Relaxed structures from a DFT study of O at the Σ3 (111)[1-10] symmetric tilt grain boundary (coherent twin) in fcc Rh

They can include metastable forms and reference structures, such as a clean host or a free molecule. Learned potentials proposed many of the starting structures, and made any amorphous part.

A bicrystal and its third vector (ORh144), relaxed in r2SCAN:
145
Lattice="8.0623 4.6548 0 -8.0623 4.6548 0 0 0 26.4156" pbc="T T T"
Rh -0.675 1.163 0
Rh 2.014 1.163 -0.001
Rh -4.703 3.489 0
Rh -2.018 3.49 0.002
Rh 0.67 3.492 0
Rh 3.359 3.491 0
Rh 6.047 3.491 0.002
Rh -3.359 5.818 0
Rh -0.673 5.817 -0.001
Rh 2.015 5.817 0.002
Rh 4.702 5.818 -0.001
Rh 0.67 8.144 0
Rh 0.671 0.387 2.197
Rh -3.362 2.714 2.201
Rh -0.674 2.714 2.199
Rh 2.014 2.713 2.196
Rh 4.701 2.714 2.199
Rh -4.706 5.042 2.196
Rh -2.017 5.042 2.201
Rh 0.67 5.041 2.201
Rh 3.358 5.041 2.201
Rh 6.045 5.042 2.201
Rh -0.673 7.368 2.201
Rh 2.014 7.369 2.199
Rh -2.019 1.937 4.388
Rh 0.669 1.938 4.384
Rh 3.357 1.938 4.384
Rh -6.049 4.265 4.384
Rh -3.366 4.268 4.383
Rh -0.674 4.266 4.388
Rh 2.013 4.26 4.383
Rh 4.7 4.266 4.388
Rh 7.392 4.268 4.383
Rh -2.018 6.592 4.388
Rh 0.669 6.593 4.388
Rh 3.357 6.593 4.388
Rh -0.678 1.165 6.582
Rh 2.012 1.162 6.587
Rh -4.708 3.486 6.582
Rh -2.03 3.495 6.574
Rh 0.664 3.489 6.582
Rh 3.36 3.489 6.582
Rh 6.054 3.495 6.575
Rh -3.361 5.82 6.582
Rh -0.675 5.816 6.589
Rh 2.012 5.803 6.574
Rh 4.7 5.816 6.589
Rh 0.67 8.14 6.582
Rh -0.711 2.733 8.749
Rh 4.733 2.733 8.749
Rh 2.011 7.327 8.749
Rh 0.668 0.386 8.778
Rh -3.373 2.717 8.787
Rh 2.011 2.712 8.778
Rh -4.708 5.04 8.778
Rh -2.028 5.046 8.787
Rh 0.666 5.03 8.787
Rh 3.356 5.03 8.787
Rh 6.051 5.046 8.787
Rh -0.667 7.372 8.787
Rh 0.46 2.057 10.911
Rh 3.562 2.056 10.911
Rh -6.051 4.024 10.911
Rh -2.067 1.948 10.993
Rh -3.368 4.266 10.999
Rh -0.71 4.299 10.993
Rh 2.01 4.259 10.999
Rh 4.731 4.299 10.993
Rh 7.39 4.267 11
Rh 0.653 6.545 10.993
Rh 3.368 6.545 10.993
Rh -1.974 6.602 10.993
O 2.01 1.161 11.584
Rh -0.679 1.163 13.228
Rh -4.71 3.485 13.228
Rh -2.028 3.491 13.221
Rh 0.663 3.488 13.229
Rh 3.357 3.488 13.229
Rh 6.048 3.492 13.221
Rh -3.363 5.817 13.229
Rh -0.678 5.815 13.218
Rh 2.01 5.808 13.221
Rh 4.697 5.815 13.218
Rh 0.667 8.14 13.228
Rh 2.01 1.16 13.504
Rh -2.025 1.936 15.439
Rh -3.367 4.265 15.435
Rh -0.679 4.268 15.439
Rh 2.01 4.261 15.435
Rh 4.7 4.268 15.439
Rh 7.388 4.265 15.435
Rh -2.016 6.591 15.439
Rh 0.664 6.587 15.439
Rh 3.357 6.587 15.439
Rh 0.637 1.953 15.495
Rh 3.383 1.953 15.495
Rh -6.052 4.23 15.495
Rh 0.662 0.382 17.645
Rh -3.364 2.712 17.63
Rh -0.687 2.719 17.649
Rh 2.011 2.719 17.645
Rh 4.709 2.719 17.649
Rh -4.702 5.037 17.645
Rh -2.019 5.041 17.63
Rh 0.667 5.04 17.63
Rh 3.356 5.04 17.63
Rh 6.042 5.04 17.63
Rh -0.676 7.367 17.63
Rh 2.011 7.355 17.649
Rh -0.677 1.163 19.834
Rh 2.012 1.162 19.836
Rh -4.707 3.487 19.834
Rh -2.024 3.492 19.837
Rh 0.667 3.489 19.834
Rh 3.357 3.489 19.834
Rh 6.048 3.492 19.837
Rh -3.362 5.817 19.834
Rh -0.675 5.816 19.831
Rh 2.012 5.81 19.837
Rh 4.7 5.816 19.831
Rh 0.669 8.142 19.834
Rh -2.019 1.938 22.03
Rh 0.668 1.939 22.03
Rh 3.358 1.939 22.03
Rh -6.049 4.263 22.03
Rh -3.363 4.266 22.031
Rh -0.675 4.266 22.03
Rh 2.013 4.264 22.031
Rh 4.701 4.266 22.03
Rh 7.389 4.266 22.031
Rh -2.017 6.593 22.03
Rh 0.669 6.592 22.03
Rh 3.357 6.592 22.03
Rh 0.671 0.387 24.217
Rh -3.362 2.714 24.217
Rh -0.674 2.714 24.217
Rh 2.014 2.713 24.217
Rh 4.701 2.714 24.217
Rh -4.706 5.042 24.217
Rh -2.018 5.042 24.217
Rh 0.67 5.041 24.217
Rh 3.358 5.041 24.217
Rh 6.046 5.042 24.217
Rh -0.673 7.369 24.217
Rh 2.014 7.369 24.217

A bicrystal and its third vector (ORh60), relaxed in r2SCAN:
61
Lattice="4.0312 2.3274 0.0001 -5.3749 4.6548 -0.0002 0.001 -0.0001 26.5645" pbc="T T T"
Rh 0.671 0.388 2.188
Rh -0.672 2.716 2.193
Rh 2.016 2.717 2.191
Rh -2.015 5.044 2.191
Rh 0.671 5.044 2.193
Rh -2.017 1.939 4.383
Rh 0.672 1.938 4.375
Rh 3.359 1.941 4.376
Rh -3.361 4.269 4.375
Rh -0.674 4.268 4.383
Rh -0.672 1.167 6.576
Rh 2.022 1.169 6.572
Rh -2.027 3.491 6.572
Rh 0.665 3.484 6.572
Rh -0.67 5.819 6.576
Rh 0.69 0.4 8.741
Rh -0.7 2.72 8.763
Rh 2.02 2.714 8.78
Rh -2.015 5.049 8.78
Rh 0.661 5.017 8.763
Rh 3.549 2.05 10.939
Rh -2.032 1.915 11.028
Rh 0.502 2.073 10.952
Rh -3.33 4.055 10.952
Rh -0.702 4.266 11.028
O 2.03 1.173 11.686
Rh -0.672 1.161 13.322
Rh -2.015 3.48 13.303
Rh 0.663 3.498 13.303
Rh -0.674 5.82 13.322
Rh 2.016 1.164 13.61
Rh -2.019 1.937 15.556
Rh 0.65 1.953 15.612
Rh 3.383 1.952 15.612
Rh -3.358 4.24 15.612
Rh -0.675 4.264 15.556
Rh 0.677 0.39 17.786
Rh -0.68 2.719 17.777
Rh 2.015 2.72 17.77
Rh -2.011 5.039 17.77
Rh 0.672 5.033 17.777
Rh -0.671 1.164 19.968
Rh 2.02 1.166 19.974
Rh -2.02 3.492 19.974
Rh 0.671 3.486 19.974
Rh -0.671 5.818 19.969
Rh -2.016 1.939 22.169
Rh 0.673 1.94 22.17
Rh 3.362 1.94 22.166
Rh -3.357 4.266 22.17
Rh -0.671 4.266 22.169
Rh 0.674 0.388 24.355
Rh -0.669 2.715 24.356
Rh 2.018 2.716 24.355
Rh -2.014 5.043 24.355
Rh 0.673 5.044 24.356
Rh -0.672 1.166 26.555
Rh 2.019 1.166 26.555
Rh -2.016 3.493 26.556
Rh 0.674 3.49 26.557
Rh -0.67 5.817 26.555

A bicrystal and its third vector (ORh36), relaxed in r2SCAN:
37
Lattice="4.0312 2.3274 0.0001 -4.0312 2.3274 -0.0001 0.0009 0.0001 26.7772" pbc="T T T"
Rh 0.667 0.388 2.18
Rh -0.674 2.715 2.18
Rh 2.012 2.717 2.18
Rh -2.019 1.936 4.366
Rh 0.666 1.941 4.367
Rh 3.359 1.941 4.367
Rh 2.013 1.163 6.536
Rh -0.675 1.163 6.573
Rh 0.669 3.491 6.573
Rh 0.682 0.396 8.755
Rh -0.687 2.723 8.755
Rh 2.014 2.701 8.755
Rh -2.018 1.781 10.968
Rh 0.532 2.019 10.967
Rh 3.495 2.019 10.967
O 2.014 1.164 11.867
Rh 0.67 3.492 13.45
Rh -0.673 1.164 13.456
Rh 2.015 1.165 13.785
Rh -2.018 1.908 15.793
Rh 0.643 1.956 15.793
Rh 3.385 1.956 15.794
Rh 0.675 0.391 17.981
Rh -0.679 2.719 17.981
Rh 2.013 2.71 17.981
Rh -0.674 1.164 20.168
Rh 2.013 1.164 20.187
Rh 0.669 3.492 20.167
Rh -2.018 1.94 22.372
Rh 0.669 1.941 22.372
Rh 3.358 1.941 22.372
Rh 0.668 0.388 24.558
Rh -0.673 2.716 24.558
Rh 2.013 2.717 24.558
Rh -0.675 1.165 26.758
Rh 2.012 1.165 26.757
Rh 0.669 3.492 26.757
